Relaxed structures from a DFT study of gaseous HfI3; name: hafnium triiodide

They can include metastable forms and fragments. An ion may have rearranged or come apart. Learned potentials proposed many of the starting structures.

The cation of HfI3 (1 Hf and 3 I atoms, charge +1, singlet), relaxed in ωB97X-D3(BJ):
4
pbc="F F F"
Hf -0.053 0.146 0.543
I 2.473 0.057 0.031
I -1.249 1.959 -0.849
I -1.171 -2.162 0.275

The anion of HfI3 (1 Hf and 3 I atoms, charge -1, singlet), relaxed in ωB97X-D3(BJ):
4
pbc="F F F"
Hf -0.069 -0.155 0.028
I 2.574 0.446 0.428
I -1.139 2.215 -0.838
I -1.367 -2.506 0.382
